Relaxed surfaces of ScCo3Si2 (P6/mmm)

Miller indices refer to the conventional cell with roughly a = 5.0 Å, c = 3.5 Å. A slab's termination, or an adsorbate's site, needn't be the most stable one. Unless it was free, the lattice is the bulk crystal's, which may come from another functional.

A (11-21) slab with N added as an adsorbate (Co30NSc10Si20), relaxed in r2SCAN with the first 35 atoms held:
61
Lattice="6.0942 0 0 0.0785 12.1881 0 0 0 25.0565" pbc="T T F"
Co 0.26 12.009 6.666
Si 0.15 9.767 6.947
Si 0.255 3.932 7.021
Si 2.274 5.868 6.991
Si 2.458 12.104 6.968
Co 1.052 1.808 7.326
Co 4.413 5.033 7.361
Co 1.133 7.772 7.377
Co 4.404 11.112 7.357
Sc 4.237 1.996 7.486
Sc 4.109 7.999 7.47
Co 2.037 10.182 8.131
Co 2.16 4 8.184
Co 3.026 0.013 9.209
Co 6.094 3.113 9.194
Co 3.016 6.179 9.17
Co 6.076 9.168 9.185
Sc 0.171 12.067 9.222
Si 2.007 2.042 9.295
Si 4.072 4.159 9.333
Sc 0.148 6.017 9.263
Si 2.035 8.233 9.317
Si 4.021 10.146 9.29
Co 4.069 2.038 10.263
Co 4.109 8.132 10.263
Si 4.05 0.013 11.278
Co 2.025 1.029 11.278
Si 6.094 2.045 11.278
Sc 2.044 4.076 11.278
Co 5.092 4.076 11.278
Si 4.089 6.107 11.278
Co 2.064 7.123 11.278
Si 6.133 8.139 11.278
Sc 2.084 10.17 11.278
Co 5.131 10.17 11.278
Co 6.084 6.133 12.277
Co 0.108 12.169 12.289
Si 0.07 10.088 13.225
Si 2.095 0.077 13.303
Co 1.001 2.073 13.274
Sc 3.985 2.184 13.259
Co 4.055 5.096 13.303
Si 2.005 6.027 13.271
Sc 3.971 8.214 13.349
Co 4.166 11.13 13.341
Si 6.103 4.12 13.372
Co 1.127 8.099 13.383
Co 2.021 10.29 14.332
Co 1.986 4.092 14.464
Sc 6.041 6.291 15.136
Sc 0.081 12.137 15.145
Co 3.284 0.338 15.229
Co 5.735 2.789 15.231
Co 3.055 6.36 15.197
Co 5.943 9.173 15.223
N 4.623 1.449 15.422
Si 1.857 2.111 15.396
Si 3.975 4.301 15.453
Si 3.927 10.291 15.508
Si 1.92 8.378 15.575
Co 4.096 8.157 16.077

A (20-21) slab with N added as an adsorbate (Co30NSc10Si20), relaxed in r2SCAN with the first 33 atoms held:
61
Lattice="8.5906 0 0 -2.9007 9.5531 0 0 0 24.0923" pbc="T T F"
Sc 0.186 0.063 6.63
Si 2.889 3.442 6.733
Si 1.493 8.359 6.707
Si 7.192 2.335 7.241
Co 0.849 2.703 7.164
Co 3.578 7.536 7.237
Co -0.651 7.802 7.161
Co 5.772 0.531 7.281
Co 4.946 2.697 7.292
Co 4.118 5.277 7.265
Si 5.795 6.858 7.288
Sc 3.004 0.903 8.137
Sc 1.521 5.686 8.12
Si 5.753 4.38 8.519
Si 4.203 9.069 8.719
Co -0.096 1.287 8.948
Co -0.735 3.672 8.947
Co -1.458 6.104 8.949
Co 2.064 8.439 8.944
Co 3.547 3.694 8.98
Co -2.235 8.445 8.957
Si 1.395 3.032 9.264
Si -0.056 7.808 9.264
Sc 5.69 1.728 9.877
Sc 4.24 6.504 9.877
Si 1.395 0.423 10.49
Si -0.056 5.2 10.49
Co 2.817 2.16 10.796
Co 2.092 4.548 10.796
Co 6.387 4.548 10.796
Co 1.367 6.936 10.796
Co 0.642 9.324 10.796
Co 4.937 9.324 10.796
Si 4.237 3.911 11.126
Si 2.801 8.621 11.126
Sc -0.108 2.611 11.687
Sc -1.633 7.328 11.739
Si 4.212 1.32 12.289
Si 2.831 6.094 12.263
Co 6.353 0.646 12.579
Co 5.676 3.009 12.613
Co 0.691 5.385 12.64
Co 2.088 0.645 12.66
Co 4.962 5.433 12.661
Co 4.297 7.818 12.7
Si 8.457 0.105 12.988
Si 7.072 4.687 13.03
Sc 1.055 8.092 13.434
Sc 2.654 3.409 13.474
Si 7.079 2.142 14.23
Co 0.083 3.778 14.326
Co -0.84 6.339 14.312
Co -1.677 8.514 14.275
Co 4.918 1.408 14.355
Co 0.739 1.562 14.425
Co 3.258 6.281 14.389
Si 5.479 6.75 14.441
Si 2.759 0.519 14.915
Si 1.219 5.627 14.924
Sc 3.505 8.883 15.074
N 1.482 9.406 15.205

A (20-21) slab with N added as an adsorbate (Co30NSc10Si20), relaxed in r2SCAN with the first 33 atoms held:
61
Lattice="8.5906 0 0 -2.9007 9.5531 0 0 0 24.0923" pbc="T T F"
Sc 0.186 0.063 6.63
Si 2.889 3.442 6.733
Si 1.493 8.359 6.707
Si 7.192 2.335 7.241
Co 0.849 2.703 7.164
Co 3.578 7.536 7.237
Co -0.651 7.802 7.161
Co 5.772 0.531 7.281
Co 4.946 2.697 7.292
Co 4.118 5.277 7.265
Si 5.795 6.858 7.288
Sc 3.004 0.903 8.137
Sc 1.521 5.686 8.12
Si 5.753 4.38 8.519
Si 4.203 9.069 8.719
Co -0.096 1.287 8.948
Co -0.735 3.672 8.947
Co -1.458 6.104 8.949
Co 2.064 8.439 8.944
Co 3.547 3.694 8.98
Co -2.235 8.445 8.957
Si 1.395 3.032 9.264
Si -0.056 7.808 9.264
Sc 5.69 1.728 9.877
Sc 4.24 6.504 9.877
Si 1.395 0.423 10.49
Si -0.056 5.2 10.49
Co 2.817 2.16 10.796
Co 2.092 4.548 10.796
Co 6.387 4.548 10.796
Co 1.367 6.936 10.796
Co 0.642 9.324 10.796
Co 4.937 9.324 10.796
Si 4.239 3.904 11.103
Si 2.789 8.68 11.143
Sc -0.168 2.611 11.714
Sc -1.645 7.251 11.698
Si 4.33 1.204 12.314
Si 2.729 6.119 12.392
Co 2.176 0.656 12.644
Co 6.55 0.696 12.63
Co 0.562 5.376 12.599
Co 4.344 7.83 12.601
Co 5.575 2.982 12.665
Co 4.826 5.405 12.686
Si 0.074 0.009 12.81
Si 6.929 4.694 13.16
Sc 2.656 3.349 13.405
Sc 0.964 8.134 13.459
Co 0.575 1.593 14.283
Si 6.897 2.279 14.339
Co 0.055 3.816 14.331
Si 5.522 6.761 14.348
Co -1.582 8.537 14.31
Co -0.799 6.346 14.367
Co 4.93 0.856 14.453
Co 3.165 6.923 14.478
N 2.65 8.675 14.723
Si 1.329 5.613 14.771
Si 2.612 0.783 14.876
Sc 4.527 9.26 15.233

A (20-21) slab with N added as an adsorbate (Co30NSc10Si20), relaxed in r2SCAN with the first 33 atoms held:
61
Lattice="8.5906 0 0 -2.9007 9.5531 0 0 0 24.0923" pbc="T T F"
Sc 0.186 0.063 6.63
Si 2.889 3.442 6.733
Si 1.493 8.359 6.707
Si 7.192 2.335 7.241
Co 0.849 2.703 7.164
Co 3.578 7.536 7.237
Co -0.651 7.802 7.161
Co 5.772 0.531 7.281
Co 4.946 2.697 7.292
Co 4.118 5.277 7.265
Si 5.795 6.858 7.288
Sc 3.004 0.903 8.137
Sc 1.521 5.686 8.12
Si 5.753 4.38 8.519
Si 4.203 9.069 8.719
Co -0.096 1.287 8.948
Co -0.735 3.672 8.947
Co -1.458 6.104 8.949
Co 2.064 8.439 8.944
Co 3.547 3.694 8.98
Co -2.235 8.445 8.957
Si 1.395 3.032 9.264
Si -0.056 7.808 9.264
Sc 5.69 1.728 9.877
Sc 4.24 6.504 9.877
Si 1.395 0.423 10.49
Si -0.056 5.2 10.49
Co 2.817 2.16 10.796
Co 2.092 4.548 10.796
Co 6.387 4.548 10.796
Co 1.367 6.936 10.796
Co 0.642 9.324 10.796
Co 4.937 9.324 10.796
Si 4.226 3.959 11.091
Si 2.779 8.733 11.145
Sc -0.127 2.576 11.718
Sc -1.542 7.224 11.713
Si 4.331 1.216 12.257
Si 2.76 6.051 12.337
Co 5.584 3.015 12.575
Co 0.6 5.362 12.624
Co 4.214 7.789 12.591
Co 2.172 0.637 12.692
Co 6.553 0.709 12.701
Co 4.95 5.459 12.671
Si -2.836 9.388 12.832
Si 7.015 4.633 13.175
Sc 2.833 3.477 13.509
Sc 1.116 8.219 13.45
Co 0.224 1.452 14.274
Si 6.77 2.378 14.346
Co -0.772 6.38 14.32
Si 5.611 6.915 14.312
Co 4.705 1.325 14.386
Co 3.382 6.436 14.422
Co -1.485 8.637 14.422
Co 0.197 3.827 14.497
Si 1.327 5.788 14.834
N 1.487 2.556 14.89
Sc 3.938 9.114 14.936
Si 2.534 1.061 14.956

A (11-21) slab with CH3 added as an adsorbate (CCo30H3Sc10Si20), relaxed in r2SCAN with the first 35 atoms held:
64
Lattice="6.0942 0 0 0.0785 12.1881 0 0 0 25.0565" pbc="T T F"
Co 0.26 12.009 6.666
Si 0.15 9.767 6.947
Si 0.255 3.932 7.021
Si 2.274 5.868 6.991
Si 2.458 12.104 6.968
Co 1.052 1.808 7.326
Co 4.413 5.033 7.361
Co 1.133 7.772 7.377
Co 4.404 11.112 7.357
Sc 4.237 1.996 7.486
Sc 4.109 7.999 7.47
Co 2.037 10.182 8.131
Co 2.16 4 8.184
Co 3.026 0.013 9.209
Co 6.094 3.113 9.194
Co 3.016 6.179 9.17
Co 6.076 9.168 9.185
Sc 0.171 12.067 9.222
Si 2.007 2.042 9.295
Si 4.072 4.159 9.333
Sc 0.148 6.017 9.263
Si 2.035 8.233 9.317
Si 4.021 10.146 9.29
Co 4.069 2.038 10.263
Co 4.109 8.132 10.263
Si 4.05 0.013 11.278
Co 2.025 1.029 11.278
Si 6.094 2.045 11.278
Sc 2.044 4.076 11.278
Co 5.092 4.076 11.278
Si 4.089 6.107 11.278
Co 2.064 7.123 11.278
Si 6.133 8.139 11.278
Sc 2.084 10.17 11.278
Co 5.131 10.17 11.278
Co 6.089 0.033 12.238
Co 6.127 6.085 12.325
Sc 3.939 2.095 13.233
Si 6.075 3.974 13.24
Si 2.123 12.093 13.247
Co 1.008 8.186 13.28
Sc 4.02 8.315 13.314
Si 0.173 10.262 13.275
Co 1.088 1.971 13.37
Co 4.046 5.049 13.356
Si 2.069 6.191 13.385
Co 4.2 11.197 13.36
Co 1.891 4.166 14.366
Co 2.177 10.136 14.432
Sc 6.067 0.187 15.09
Sc 5.807 6.176 15.097
Co 2.991 0.391 15.174
Co 5.767 3.016 15.182
Co 5.898 9.256 15.175
Co 3.104 6.183 15.411
Si 1.736 8.132 15.41
Si 3.812 3.991 15.452
Si 1.815 2.274 15.554
Si 4.056 10.581 15.611
Co 3.883 8.354 15.893
C 4.288 6.781 17.079
H 5.282 6.357 17.336
H 3.55 6.036 17.441
H 4.179 7.643 17.771

A (20-21) slab with CH3 added as an adsorbate (CCo30H3Sc10Si20), relaxed in r2SCAN with the first 33 atoms held:
64
Lattice="8.5906 0 0 -2.9007 9.5531 0 0 0 24.0923" pbc="T T F"
Sc 0.186 0.063 6.63
Si 2.889 3.442 6.733
Si 1.493 8.359 6.707
Si 7.192 2.335 7.241
Co 0.849 2.703 7.164
Co 3.578 7.536 7.237
Co -0.651 7.802 7.161
Co 5.772 0.531 7.281
Co 4.946 2.697 7.292
Co 4.118 5.277 7.265
Si 5.795 6.858 7.288
Sc 3.004 0.903 8.137
Sc 1.521 5.686 8.12
Si 5.753 4.38 8.519
Si 4.203 9.069 8.719
Co -0.096 1.287 8.948
Co -0.735 3.672 8.947
Co -1.458 6.104 8.949
Co 2.064 8.439 8.944
Co 3.547 3.694 8.98
Co -2.235 8.445 8.957
Si 1.395 3.032 9.264
Si -0.056 7.808 9.264
Sc 5.69 1.728 9.877
Sc 4.24 6.504 9.877
Si 1.395 0.423 10.49
Si -0.056 5.2 10.49
Co 2.817 2.16 10.796
Co 2.092 4.548 10.796
Co 6.387 4.548 10.796
Co 1.367 6.936 10.796
Co 0.642 9.324 10.796
Co 4.937 9.324 10.796
Si 4.244 3.886 11.098
Si 2.792 8.681 11.145
Sc -1.565 7.297 11.698
Sc -0.135 2.629 11.753
Si 4.317 1.257 12.247
Si 2.722 6.084 12.424
Co 5.638 3.002 12.645
Co 0.56 5.395 12.575
Co 4.838 5.408 12.64
Co 2.18 0.671 12.674
Co 6.481 0.679 12.671
Co 4.266 7.806 12.659
Si -2.855 9.547 12.83
Si 6.946 4.746 13.147
Sc 2.692 3.34 13.432
Sc 1.133 8.251 13.46
Co 0.525 1.536 14.335
Co 0.038 3.799 14.304
Co -0.7 6.41 14.324
Si 5.664 6.739 14.255
Co -1.557 8.559 14.317
Co 4.737 1.332 14.383
Si 6.896 2.26 14.373
Co 3.428 6.493 14.602
Si 1.36 5.587 14.707
Si 2.616 0.787 14.934
Sc 4.11 9.05 14.996
C 3.371 7.343 16.452
H 2.458 7.854 16.782
H 4.234 7.9 16.887
H 3.408 6.402 17.007
